Relaxed structures from a DFT study of interstitial H in amorphous In-Ga oxide (In:Ga = 1:5)

They can include metastable forms and reference structures, such as a clean host or a free molecule. Learned potentials proposed many of the starting structures, and made any amorphous part.

A periodic cell (Ga60HIn12O108, charge +1), relaxed in r2SCAN:
181
Lattice="12.9709 0 0 0 12.9709 0 0 0 12.9709" pbc="T T T"
O 8.478 0.324 0.002
O 6.288 11.042 0.028
O 5.916 1.798 0.074
O 7.567 8.235 0.112
H 2.865 11.888 0.106
Ga 6.632 12.896 0.135
Ga 0.216 3.372 0.181
O 9.292 10.703 0.204
O 12.805 9.316 0.325
Ga 4.078 1.141 0.404
O 6.316 5.28 0.351
O 12.89 6.216 0.387
O 2.471 7.636 0.428
Ga 11.84 7.727 0.362
O 2.664 12.819 0.351
Ga 9.156 1.994 0.547
Ga 4.746 6.247 0.55
O 12.958 11.804 0.485
O 10.31 5.399 0.664
Ga 0.92 0.357 0.783
O 1.732 4.27 0.801
O 8.052 3.383 1
Ga 4.989 10.855 1.413
In 6.005 3.433 1.48
O 12.104 3.611 1.604
O 5.126 12.773 1.559
O 3.703 2.15 1.939
Ga 0.016 10.434 1.909
Ga 11.903 5.478 1.956
Ga 9.573 10.749 2.006
O 4.387 4.835 2.147
O 5.024 7.374 2.073
O 11.301 7.452 2.149
O 0.417 1.268 2.24
O 9.909 1.814 2.226
Ga 2.812 3.749 2.246
In 8.946 4.846 2.158
In 7.024 8.276 2.215
In 2.766 8.237 2.401
O 3.498 10.192 2.429
O 11.294 10.726 2.647
Ga 11.739 2.101 2.654
O 6.236 10.191 2.677
O 8.341 6.738 2.758
O 8.911 9.24 2.788
O 0.865 9.009 2.878
O 8.64 12.085 2.932
O 1.029 11.674 2.971
O 0.354 6.02 3.139
O 6.255 2.314 3.206
In 4.801 0.892 3.473
O 10.635 5.172 3.466
Ga 9.843 7.727 3.507
O 11.39 0.416 3.597
Ga 4.795 6.248 3.635
Ga 9.584 0.541 3.729
Ga 12.758 7.722 3.678
O 3.022 6.777 3.807
Ga 2.576 11.081 3.771
Ga 7.217 11.226 3.841
Ga 0.186 0.08 3.913
O 7.679 4.513 3.901
O 2.168 3.914 4.017
O 12.127 2.841 4.344
O 3.525 12.499 4.384
O 6.268 7.421 4.493
O 11.306 8.478 4.495
Ga 7.2 2.931 4.632
Ga 1.595 5.721 4.578
O 6.275 12.638 4.599
In 11.119 10.535 4.742
O 1.332 1.199 4.774
O 8.677 1.74 4.825
Ga 7.614 6.129 4.821
Ga 11.335 4.369 4.933
O 5.019 5.112 5.079
O 3.987 2.043 5.156
Ga 0.84 2.918 5.223
O 9.152 7.13 5.235
O 7.803 10.279 5.297
O 0.727 7.236 5.356
O 2.179 10.332 5.42
O 12.53 11.924 5.452
Ga 3.792 3.799 5.569
O 9.765 12.367 5.577
O 0.053 4.75 5.71
Ga 2.885 0.659 5.787
O 2.572 5.209 6.23
O 6.675 2.323 6.344
In 6.699 8.788 6.263
Ga 5.751 12.149 6.313
Ga 8.074 1.036 6.428
O 5.242 10.365 6.398
O 10.356 4.263 6.529
O 7.799 5.48 6.59
O 3.276 8.181 6.601
Ga 1.43 8.358 6.614
O 10.288 9.946 6.555
O 12.936 9.493 6.743
Ga 3.527 10.004 6.701
Ga 9.587 6.101 6.839
Ga 8.756 11.035 6.835
Ga 0.834 11.199 6.753
Ga 11.182 12.731 6.794
O 1.622 2.652 6.965
In 4.229 6.341 6.97
O 11.345 6.817 6.994
O 1.801 12.761 6.976
O 11.734 1.526 7.083
O 4.339 12.965 7.122
Ga 12.954 5.94 7.18
Ga 11.355 8.637 7.237
O 7.382 12.474 7.172
O 4.396 3.873 7.438
Ga 10.521 2.781 7.635
O 5.901 7.39 7.57
O 9.032 1.624 7.886
Ga 5.854 2.89 7.937
O 7.789 9.799 7.912
O 2.196 10.265 7.977
O 12.537 12.049 8.023
In 0.649 1.085 8.126
O 0.966 7.307 8.115
O 9.897 12.019 8.207
In 2.33 4.166 8.271
O 0.193 4.756 8.603
In 7.187 6.082 8.551
O 9.164 6.744 8.596
O 7.142 3.95 8.806
Ga 3.956 0.192 8.933
O 3.357 5.973 8.902
O 11.144 8.85 9.092
O 5.22 1.594 9.172
Ga 8.909 0.284 9.349
In 11.464 10.923 9.342
O 2.334 0.824 9.486
O 10.369 3.177 9.457
Ga 2.129 7.13 9.576
Ga 7.718 10.089 9.68
Ga 8.52 3.235 9.82
Ga 2.321 10.477 9.79
O 3.895 11.503 9.911
O 12.937 1.781 9.976
Ga 10.139 7.549 10.042
O 7.787 1.614 10.316
O 2.28 3.628 10.295
Ga 12.713 5.273 10.313
O 2.715 8.715 10.427
O 8.292 11.717 10.384
O 6.103 9.681 10.541
O 0.639 10.781 10.472
O 10.316 0.458 10.621
O 10.99 5.926 10.587
O 6.681 6.493 10.571
O 8.605 8.723 10.622
Ga 11.307 2.065 10.759
Ga 5.982 1.748 10.909
Ga 1.722 1.891 10.872
O 1.147 6.332 10.951
O 5.587 3.654 11.068
O 8.577 4.465 11.219
O 11.012 10.979 11.331
Ga 3.758 3.866 11.389
Ga 5.154 11.108 11.365
Ga 6.543 8.102 11.501
O 5.605 12.944 11.454
O 12.336 3.986 11.599
Ga 6.845 4.965 11.598
Ga 9.519 12.095 11.818
O 3.417 2.095 11.926
Ga 10.379 4.652 11.973
Ga 12.683 10.666 12.039
O 10.582 8.052 12.06
Ga 3.393 8.681 12.158
O 10.348 2.672 12.271
O 3.525 5.425 12.329
O 4.947 7.755 12.351
Ga 9.097 9.015 12.439
O 0.704 1.71 12.493
O 3.797 10.433 12.607
Ga 1.696 6.003 12.775

A periodic cell (Ga60HIn12O108, charge +1), relaxed in HSE06:
181
Lattice="12.9709 0 0 0 12.9709 0 0 0 12.9709" pbc="T T T"
O 6.276 11.071 0.03
O 5.902 1.808 0.09
O 7.56 8.251 0.099
H 2.865 11.9 0.111
Ga 6.618 12.919 0.133
Ga 0.219 3.372 0.184
O 9.302 10.706 0.196
O 6.319 5.247 0.326
O 12.757 9.321 0.331
Ga 4.068 1.156 0.419
O 12.893 6.223 0.39
O 2.484 7.636 0.431
Ga 11.825 7.719 0.362
O 2.664 12.825 0.36
Ga 9.174 1.987 0.545
O 0.014 11.791 0.485
Ga 4.761 6.225 0.552
O 10.312 5.385 0.662
Ga 0.917 0.358 0.777
O 1.726 4.277 0.815
O 8.081 3.36 1.067
Ga 4.991 10.868 1.421
In 6.03 3.428 1.481
O 12.106 3.599 1.603
O 5.118 12.782 1.567
Ga -0.001 10.44 1.913
O 3.668 2.138 1.956
Ga 11.909 5.467 1.955
Ga 9.573 10.749 2.001
O 4.407 4.821 2.138
O 5.06 7.352 2.067
O 11.293 7.435 2.143
O 0.383 1.224 2.244
O 9.959 1.722 2.187
Ga 2.824 3.759 2.248
In 8.953 4.868 2.162
In 7.035 8.277 2.197
In 2.764 8.247 2.393
O 3.51 10.187 2.449
Ga 11.749 2.104 2.679
O 8.336 6.744 2.749
O 6.248 10.185 2.66
O 11.286 10.779 2.659
O 0.865 9.007 2.841
O 8.918 9.232 2.762
O 8.639 12.068 2.941
O 1.016 11.658 2.996
O 0.345 6.019 3.144
O 6.216 2.336 3.22
In 4.783 0.9 3.477
O 10.642 5.148 3.45
Ga 9.851 7.73 3.493
Ga 4.807 6.255 3.634
Ga 9.588 0.522 3.718
O 11.395 0.488 3.73
Ga 12.766 7.729 3.662
O 3.032 6.779 3.774
Ga 2.572 11.081 3.778
Ga 7.208 11.217 3.842
Ga 0.186 0.074 3.929
O 7.695 4.513 3.912
O 2.181 3.931 4.022
O 12.171 2.894 4.337
O 3.509 12.51 4.376
O 6.284 7.419 4.511
O 11.314 8.504 4.456
Ga 7.203 2.93 4.622
Ga 1.599 5.739 4.577
O 6.245 12.616 4.588
O 1.33 1.206 4.777
O 8.649 1.703 4.803
Ga 7.631 6.132 4.825
In 11.117 10.537 4.753
Ga 11.36 4.4 4.933
O 5.011 5.127 5.078
O 3.973 2.047 5.17
Ga 0.863 2.931 5.22
O 9.201 7.084 5.203
O 0.754 7.278 5.308
O 7.781 10.262 5.296
O 2.181 10.339 5.43
O 12.53 11.902 5.468
Ga 3.796 3.811 5.566
O 9.771 12.325 5.58
O 0.064 4.793 5.723
Ga 2.876 0.655 5.782
O 2.579 5.218 6.227
O 6.683 2.34 6.342
In 6.667 8.793 6.269
Ga 5.744 12.139 6.308
Ga 8.058 1.037 6.42
O 5.229 10.36 6.404
O 10.379 4.268 6.527
O 10.281 9.916 6.55
O 7.822 5.505 6.597
O 3.269 8.186 6.621
Ga 1.425 8.35 6.607
Ga 3.516 10.005 6.71
Ga 9.606 6.106 6.836
O 12.948 9.493 6.775
Ga 8.757 11.02 6.822
Ga 0.836 11.202 6.771
Ga 11.184 12.721 6.79
O 1.594 2.674 6.976
In 4.219 6.346 6.977
O 11.358 6.83 7.004
O 1.783 12.779 6.976
O 11.726 1.512 7.094
O 7.379 12.469 7.145
O 4.326 12.939 7.121
Ga 12.943 5.926 7.218
Ga 11.367 8.645 7.261
O 4.392 3.879 7.434
Ga 10.516 2.775 7.62
O 5.902 7.371 7.559
O 9.036 1.612 7.864
Ga 5.851 2.902 7.93
O 7.771 9.806 7.906
O 2.207 10.292 7.99
O 12.532 12.047 8.033
In 0.64 1.094 8.128
O 0.97 7.296 8.107
O 9.898 12.007 8.203
In 2.334 4.167 8.27
In 7.206 6.093 8.541
O 0.203 4.761 8.634
O 9.177 6.75 8.596
O 7.14 3.962 8.8
Ga 3.942 0.188 8.926
O 3.345 5.973 8.895
O 5.21 1.592 9.149
O 11.149 8.862 9.109
Ga 8.912 0.28 9.332
In 11.462 10.93 9.347
O 10.356 3.166 9.44
O 2.326 0.827 9.483
Ga 2.124 7.127 9.578
Ga 7.713 10.091 9.674
Ga 8.514 3.233 9.812
Ga 2.323 10.472 9.803
O 3.889 11.511 9.928
O 12.932 1.773 9.982
Ga 10.141 7.553 10.048
O 7.774 1.612 10.279
O 2.296 3.616 10.282
Ga 12.714 5.276 10.337
O 2.717 8.708 10.43
O 8.293 11.717 10.369
O 0.646 10.765 10.488
O 10.296 0.467 10.615
O 10.989 5.925 10.595
O 6.697 6.494 10.558
O 8.608 8.734 10.614
O 6.108 9.689 10.553
Ga 11.294 2.062 10.743
Ga 5.976 1.743 10.878
Ga 1.721 1.891 10.869
O 1.155 6.329 10.96
O 5.579 3.64 11.053
O 8.567 4.445 11.221
O 11.021 11.015 11.326
Ga 3.755 3.858 11.393
Ga 5.154 11.117 11.374
Ga 6.537 8.098 11.495
O 5.606 12.959 11.452
O 12.337 3.988 11.609
Ga 6.834 4.956 11.569
Ga 9.504 12.102 11.809
O 3.408 2.096 11.934
Ga 10.374 4.647 11.972
Ga 12.679 10.664 12.043
O 10.564 8.045 12.062
Ga 3.406 8.671 12.156
O 10.341 2.674 12.254
O 3.525 5.407 12.345
O 4.947 7.725 12.338
Ga 9.089 9.024 12.428
O 0.714 1.716 12.498
O 3.808 10.418 12.612
Ga 1.701 6.005 12.786
O 8.464 0.333 12.96

A periodic cell (Ga60In12O108), relaxed in r2SCAN:
180
Lattice="12.9709 0 0 0 12.9709 0 0 0 12.9709" pbc="T T T"
O 8.411 0.261 0.033
O 5.847 1.752 0.046
O 7.526 8.242 0.134
O 5.835 10.959 0.083
O 9.207 10.671 0.211
Ga 6.547 12.825 0.168
Ga 0.235 3.056 0.349
O 12.841 6.222 0.329
Ga 11.858 7.769 0.331
O 12.783 9.362 0.344
Ga 3.992 1.249 0.356
O 6.263 5.262 0.365
O 2.426 7.563 0.377
Ga 9.086 1.942 0.578
Ga 4.69 6.247 0.557
O 0.101 11.845 0.551
O 10.221 5.449 0.664
O 2.936 12.823 0.746
Ga 1.193 0.321 0.801
O 1.67 4.203 0.783
O 7.997 3.34 1.053
In 5.926 3.409 1.473
O 11.942 3.663 1.553
Ga 4.997 11 1.72
O 0.441 1.64 1.839
O 5.538 12.783 1.838
O 3.881 2.338 1.892
Ga 11.886 5.506 1.899
Ga 0.026 10.5 1.934
Ga 9.577 10.708 2
O 4.32 4.959 2.136
O 5.011 7.441 2.061
O 11.304 7.484 2.111
O 9.915 1.755 2.227
Ga 2.795 3.814 2.215
In 8.923 4.831 2.168
In 7.016 8.296 2.243
In 2.758 8.249 2.321
O 3.472 10.222 2.441
Ga 11.764 2.111 2.618
O 11.289 10.739 2.663
O 8.295 6.723 2.77
O 8.932 9.212 2.818
O 6.273 10.19 2.822
O 0.89 9.069 2.851
O 8.707 12.051 2.98
O 0.375 6.048 3.055
O 0.998 11.751 3.055
O 6.262 2.437 3.276
O 11.49 0.433 3.537
In 4.888 0.937 3.507
O 10.631 5.285 3.474
Ga 9.846 7.65 3.511
Ga 4.773 6.315 3.622
Ga 12.761 7.757 3.601
Ga 9.653 0.526 3.732
O 3.017 6.86 3.814
Ga 2.55 11.097 3.814
Ga 7.271 11.271 3.917
O 2.138 3.954 3.968
O 7.843 4.509 4.007
Ga 0.123 12.923 4.194
O 12.103 2.879 4.308
O 3.575 12.504 4.346
Ga 1.581 5.767 4.538
O 6.258 7.45 4.51
O 11.299 8.447 4.476
O 1.335 1.233 4.578
Ga 7.288 2.938 4.674
In 10.971 10.468 4.745
O 6.353 12.686 4.699
O 8.727 1.701 4.843
Ga 7.589 6.141 4.846
Ga 11.309 4.405 4.909
O 5.051 5.146 5.034
O 3.949 2.079 5.078
Ga 0.844 2.943 5.112
O 0.734 7.301 5.23
O 9.13 7.132 5.258
O 7.818 10.269 5.355
Ga 3.835 3.829 5.515
O 2.175 10.333 5.466
O 12.432 11.793 5.538
O 9.761 12.332 5.584
Ga 2.867 0.682 5.704
O 0.039 4.787 5.673
O 2.593 5.205 6.168
In 6.656 8.793 6.284
Ga 8.067 0.952 6.41
O 6.71 2.296 6.351
O 5.196 10.364 6.429
Ga 5.725 12.139 6.358
O 10.358 4.253 6.53
O 7.762 5.502 6.625
Ga 1.394 8.27 6.593
O 10.269 9.883 6.606
O 3.231 8.182 6.719
O 1.596 2.632 6.845
Ga 3.481 10.011 6.812
O 1.667 12.798 6.782
Ga 9.552 6.091 6.855
O 12.959 9.437 6.87
Ga 8.737 10.977 6.919
Ga 0.838 11.143 6.867
Ga 11.133 12.661 6.876
O 4.29 0.064 7.033
O 11.688 1.477 7.027
In 4.218 6.334 6.974
O 11.312 6.791 6.996
Ga 12.834 5.796 7.239
O 7.362 12.431 7.24
Ga 11.358 8.602 7.308
O 4.417 3.836 7.377
Ga 10.493 2.741 7.625
O 5.875 7.384 7.592
O 9.038 1.55 7.866
Ga 5.886 2.89 7.929
O 0.919 7.13 8.028
O 7.752 9.749 7.959
In 0.608 1.089 8.052
O 2.203 10.386 8.088
O 12.533 12.035 8.078
In 2.326 4.087 8.181
O 9.897 11.955 8.247
O 0.122 4.596 8.61
In 7.174 6.095 8.595
O 9.169 6.704 8.64
O 7.159 3.955 8.802
Ga 3.966 0.232 8.853
O 3.341 5.849 8.862
O 5.237 1.601 9.152
O 11.15 8.807 9.156
O 2.324 0.866 9.338
Ga 8.905 0.273 9.372
O 10.341 3.152 9.445
In 11.534 10.875 9.437
Ga 2.044 6.95 9.503
Ga 7.688 10.076 9.725
O 4.016 11.558 9.698
O 12.901 1.796 9.88
Ga 8.509 3.237 9.859
Ga 2.425 10.447 9.977
Ga 10.148 7.488 10.098
O 2.271 3.611 10.209
O 2.628 8.501 10.238
O 7.78 1.607 10.314
Ga 12.674 5.072 10.353
O 8.318 11.691 10.399
O 0.632 10.749 10.479
O 10.315 0.459 10.637
O 10.991 5.835 10.635
O 6.632 6.5 10.602
O 8.583 8.692 10.634
O 6.086 9.692 10.586
Ga 1.704 1.876 10.76
Ga 11.318 2.078 10.782
Ga 5.967 1.703 10.916
O 1.103 6.167 10.915
O 5.592 3.644 11.046
O 8.546 4.476 11.242
Ga 3.754 3.865 11.294
Ga 4.987 11.11 11.309
O 11.051 11.021 11.424
O 5.715 12.865 11.415
Ga 6.481 8.116 11.536
Ga 6.814 4.962 11.617
O 12.303 3.803 11.666
O 3.447 2.072 11.78
O 3.304 10.355 11.824
Ga 9.515 12.094 11.838
Ga 10.357 4.592 12.037
O 10.565 8.035 12.046
Ga 3.274 8.536 11.976
Ga 12.765 10.744 12.088
O 0.8 1.539 12.341
O 10.229 2.63 12.269
O 3.494 5.372 12.313
O 4.875 7.758 12.358
Ga 9.068 8.979 12.437
Ga 1.635 5.898 12.747

A periodic cell (Ga60In12O108), relaxed in HSE06:
180
Lattice="12.9709 0 0 0 12.9709 0 0 0 12.9709" pbc="T T T"
O 8.4 0.268 0.031
O 5.836 1.76 0.045
O 7.522 8.258 0.123
O 5.824 10.984 0.083
O 9.229 10.676 0.21
Ga 6.534 12.841 0.168
O 6.254 5.227 0.345
O 12.842 6.229 0.34
Ga 11.84 7.76 0.338
Ga 3.982 1.266 0.357
Ga 0.237 3.057 0.353
O 2.436 7.566 0.379
O 12.74 9.365 0.354
Ga 9.094 1.941 0.584
Ga 4.699 6.23 0.56
O 0.121 11.831 0.554
O 10.221 5.432 0.667
O 2.929 12.841 0.735
Ga 1.187 0.324 0.781
O 1.666 4.208 0.793
O 8.01 3.325 1.107
In 5.935 3.397 1.475
O 11.947 3.652 1.555
Ga 5.005 11.006 1.727
O 0.432 1.626 1.829
O 5.529 12.79 1.842
O 3.882 2.346 1.892
Ga 11.886 5.493 1.903
Ga 0.016 10.499 1.941
Ga 9.581 10.707 2.003
O 4.333 4.958 2.136
O 5.036 7.427 2.058
O 11.293 7.465 2.115
O 9.942 1.708 2.211
Ga 2.806 3.825 2.215
In 8.927 4.841 2.178
In 7.024 8.293 2.228
In 2.758 8.258 2.314
O 3.486 10.218 2.458
Ga 11.773 2.106 2.626
O 11.285 10.755 2.679
O 8.293 6.725 2.766
O 0.889 9.058 2.826
O 8.932 9.203 2.792
O 6.288 10.184 2.804
O 8.708 12.038 2.991
O 0.362 6.044 3.065
O 0.989 11.732 3.077
O 6.238 2.446 3.287
In 4.883 0.938 3.51
O 10.633 5.245 3.462
Ga 9.849 7.663 3.5
O 11.497 0.447 3.578
Ga 4.778 6.321 3.621
Ga 12.764 7.755 3.594
Ga 9.66 0.51 3.728
O 3.018 6.86 3.784
Ga 2.553 11.099 3.817
Ga 7.269 11.259 3.919
O 2.14 3.961 3.964
O 7.838 4.509 4.012
Ga 0.13 12.92 4.207
O 12.124 2.885 4.309
O 3.564 12.517 4.337
Ga 1.585 5.772 4.534
O 6.269 7.447 4.526
O 11.307 8.466 4.451
O 1.335 1.231 4.594
Ga 7.293 2.932 4.665
O 6.327 12.661 4.687
O 8.709 1.672 4.83
Ga 7.605 6.146 4.847
In 11.001 10.472 4.763
Ga 11.323 4.403 4.908
O 5.035 5.161 5.038
O 3.94 2.083 5.085
Ga 0.859 2.948 5.111
O 9.169 7.099 5.232
O 0.749 7.315 5.213
O 7.801 10.256 5.358
Ga 3.84 3.834 5.52
O 2.182 10.346 5.473
O 12.443 11.794 5.555
O 9.778 12.306 5.588
Ga 2.868 0.676 5.705
O 0.04 4.803 5.675
O 2.595 5.206 6.163
In 6.633 8.8 6.294
Ga 8.063 0.961 6.416
O 6.722 2.311 6.352
O 5.187 10.361 6.442
Ga 5.725 12.131 6.355
O 10.375 4.252 6.531
O 7.784 5.525 6.629
Ga 1.39 8.268 6.59
O 10.268 9.869 6.6
O 3.225 8.183 6.713
Ga 3.473 10.007 6.814
O 1.669 12.808 6.796
O 1.574 2.649 6.856
Ga 9.569 6.096 6.852
O 12.966 9.44 6.877
Ga 8.742 10.97 6.907
Ga 0.846 11.149 6.884
Ga 11.134 12.654 6.886
O 4.29 0.051 7.032
O 11.686 1.467 7.044
In 4.204 6.339 6.976
O 11.319 6.803 7.007
Ga 12.831 5.795 7.244
O 7.366 12.43 7.214
Ga 11.367 8.611 7.323
O 4.413 3.839 7.377
Ga 10.496 2.74 7.624
O 5.875 7.365 7.579
O 9.047 1.543 7.859
Ga 5.883 2.899 7.928
O 0.917 7.132 8.022
O 7.742 9.762 7.956
In 0.606 1.094 8.054
O 2.21 10.387 8.096
O 12.535 12.03 8.089
In 2.324 4.091 8.176
O 9.902 11.949 8.249
O 0.126 4.617 8.623
In 7.189 6.105 8.585
O 9.177 6.713 8.639
Ga 3.954 0.232 8.848
O 7.157 3.967 8.797
O 3.321 5.853 8.846
O 5.231 1.6 9.138
O 11.155 8.818 9.166
O 2.319 0.875 9.338
Ga 8.916 0.272 9.368
O 10.331 3.149 9.439
In 11.544 10.877 9.444
Ga 2.028 6.946 9.503
Ga 7.69 10.081 9.722
O 4.001 11.569 9.712
O 12.895 1.796 9.878
Ga 8.503 3.237 9.853
Ga 2.423 10.438 9.987
Ga 10.148 7.495 10.101
O 2.283 3.608 10.192
O 2.622 8.489 10.242
O 7.77 1.608 10.286
Ga 12.665 5.077 10.363
O 8.322 11.695 10.393
O 0.634 10.732 10.495
O 10.301 0.474 10.644
O 10.983 5.837 10.643
O 6.648 6.503 10.591
O 8.591 8.707 10.629
O 6.095 9.698 10.593
Ga 1.698 1.885 10.754
Ga 11.311 2.086 10.778
Ga 5.965 1.7 10.896
O 1.101 6.16 10.922
O 5.581 3.637 11.028
O 8.532 4.459 11.245
Ga 3.748 3.866 11.294
Ga 4.986 11.117 11.309
O 11.058 11.053 11.416
O 5.709 12.877 11.415
Ga 6.479 8.115 11.53
Ga 6.8 4.956 11.593
O 12.297 3.802 11.665
O 3.429 2.087 11.79
O 3.318 10.333 11.816
Ga 9.507 12.102 11.835
Ga 10.346 4.589 12.038
Ga 3.284 8.518 11.968
O 10.552 8.032 12.052
Ga 12.755 10.738 12.096
O 0.795 1.549 12.335
O 10.221 2.635 12.266
O 3.488 5.363 12.324
O 4.88 7.732 12.347
Ga 9.064 8.991 12.431
Ga 1.633 5.902 12.756

A periodic cell (Ga60HIn12O108, charge +1), relaxed in r2SCAN:
181
Lattice="12.9709 0 0 0 12.9709 0 0 0 12.9709" pbc="T T T"
O 8.421 0.294 0.018
O 5.893 1.797 0.058
O 7.541 8.267 0.132
O 5.993 10.984 0.062
Ga 6.577 12.853 0.13
Ga 0.226 3.354 0.152
O 9.259 10.705 0.25
O 6.303 5.301 0.348
O 12.881 6.188 0.342
Ga 11.848 7.71 0.336
O 12.807 9.299 0.32
Ga 4.078 1.179 0.403
O 2.437 7.645 0.384
Ga 9.116 1.979 0.531
Ga 4.738 6.28 0.53
O 0.076 11.78 0.499
O 2.752 12.781 0.456
O 10.305 5.367 0.666
Ga 0.981 0.349 0.792
O 1.746 4.257 0.75
O 8.028 3.376 1.001
In 5.982 3.443 1.474
O 12.125 3.584 1.582
Ga 5.061 10.95 1.663
O 5.249 12.83 1.664
O 3.727 2.179 1.934
Ga 11.902 5.448 1.923
Ga 0.054 10.417 1.9
O 4.372 4.867 2.128
O 5.021 7.405 2.067
O 11.32 7.429 2.12
Ga 9.617 10.733 2.054
O 0.43 1.239 2.244
O 9.925 1.8 2.185
Ga 2.806 3.768 2.222
In 8.938 4.828 2.166
In 7.037 8.281 2.243
In 2.8 8.234 2.35
O 3.498 10.227 2.389
Ga 11.752 2.084 2.632
O 8.353 6.733 2.726
O 11.345 10.684 2.676
O 8.932 9.226 2.809
O 6.296 10.204 2.804
O 0.901 8.992 2.859
O 1.015 11.638 3.037
O 8.693 12.081 2.974
O 0.388 5.976 3.074
O 6.262 2.379 3.228
In 4.852 0.934 3.519
O 10.646 5.164 3.45
Ga 9.846 7.687 3.497
O 11.387 0.407 3.595
Ga 4.8 6.263 3.624
Ga 12.783 7.668 3.6
Ga 9.59 0.587 3.716
O 3.032 6.796 3.79
Ga 2.586 11.081 3.8
Ga 0.179 0.08 3.925
O 7.699 4.537 3.926
Ga 7.294 11.263 3.926
O 2.161 3.913 3.987
O 12.132 2.833 4.327
O 3.554 12.506 4.36
Ga 1.61 5.713 4.545
O 6.276 7.442 4.486
O 11.333 8.367 4.476
Ga 7.227 2.953 4.666
O 6.333 12.671 4.66
O 1.339 1.197 4.766
O 8.721 1.814 4.795
In 11.356 10.386 4.772
Ga 11.326 4.353 4.925
Ga 7.595 6.136 4.854
O 3.974 2.066 5.129
O 5.043 5.132 5.067
Ga 0.85 2.923 5.197
O 9.149 7.116 5.232
O 0.746 7.235 5.281
O 2.201 10.332 5.45
O 7.822 10.284 5.363
O 12.503 11.958 5.491
Ga 3.824 3.813 5.562
O 0.049 4.758 5.686
O 9.632 12.552 5.718
Ga 2.894 0.663 5.768
O 2.588 5.2 6.194
O 6.729 2.276 6.347
In 6.681 8.812 6.297
Ga 8.19 0.959 6.387
Ga 5.779 12.179 6.371
O 10.365 4.274 6.535
Ga 1.432 8.363 6.53
O 10.325 9.986 6.525
O 5.233 10.398 6.458
O 7.792 5.488 6.616
O 3.278 8.195 6.62
O 12.915 9.502 6.64
Ga 9.582 6.109 6.846
Ga 3.52 10.019 6.79
Ga 0.846 11.208 6.816
Ga 11.164 12.736 6.821
O 1.616 2.652 6.944
Ga 8.772 11.038 6.881
In 4.226 6.347 6.96
O 11.331 6.838 7.006
O 1.811 12.773 6.972
O 4.346 0.085 7.065
O 11.731 1.533 7.098
Ga 12.925 5.925 7.162
Ga 11.356 8.655 7.28
O 7.382 12.479 7.268
O 4.421 3.858 7.417
Ga 10.512 2.786 7.647
O 5.894 7.392 7.577
O 9.031 1.631 7.907
Ga 5.889 2.871 7.909
O 7.825 9.772 7.939
O 0.936 7.308 8.03
O 2.151 10.276 8.023
O 12.537 12.054 8.042
In 0.644 1.096 8.117
In 2.335 4.143 8.247
O 9.908 11.995 8.258
O 0.183 4.749 8.585
In 7.181 6.093 8.575
O 9.159 6.759 8.609
O 7.138 3.957 8.81
Ga 3.952 0.235 8.872
O 3.332 5.939 8.862
O 11.142 8.876 9.117
O 5.223 1.609 9.168
Ga 8.883 0.28 9.357
In 11.48 10.957 9.403
O 2.332 0.842 9.468
O 10.365 3.19 9.469
Ga 2.077 7.092 9.495
Ga 7.708 10.097 9.699
O 3.969 11.519 9.705
Ga 8.509 3.23 9.819
Ga 2.374 10.482 9.879
O 12.927 1.762 9.979
Ga 10.127 7.557 10.061
O 7.778 1.614 10.335
O 2.269 3.631 10.283
Ga 12.688 5.245 10.298
O 2.696 8.632 10.299
O 8.283 11.716 10.415
O 0.633 10.78 10.466
O 10.301 0.451 10.636
O 10.979 5.922 10.595
O 6.646 6.52 10.59
O 8.595 8.734 10.646
O 6.093 9.706 10.553
Ga 11.293 2.06 10.758
Ga 5.97 1.743 10.909
Ga 1.714 1.894 10.854
O 1.125 6.31 10.908
O 5.578 3.659 11.072
O 8.558 4.476 11.212
Ga 5.032 11.112 11.291
Ga 3.75 3.874 11.372
O 11.023 10.991 11.394
Ga 6.511 8.136 11.524
O 5.594 12.92 11.453
O 12.319 3.947 11.579
Ga 6.828 4.976 11.595
Ga 9.51 12.092 11.842
O 3.407 2.095 11.91
Ga 10.355 4.639 11.966
Ga 3.312 8.66 12.049
Ga 12.72 10.661 12.049
O 10.564 8.046 12.064
O 3.383 10.496 12.063
O 10.308 2.663 12.259
O 3.529 5.451 12.295
O 4.905 7.833 12.378
O 0.729 1.683 12.492
Ga 9.088 9.018 12.462
Ga 1.689 5.997 12.731
H 2.873 11.915 12.951
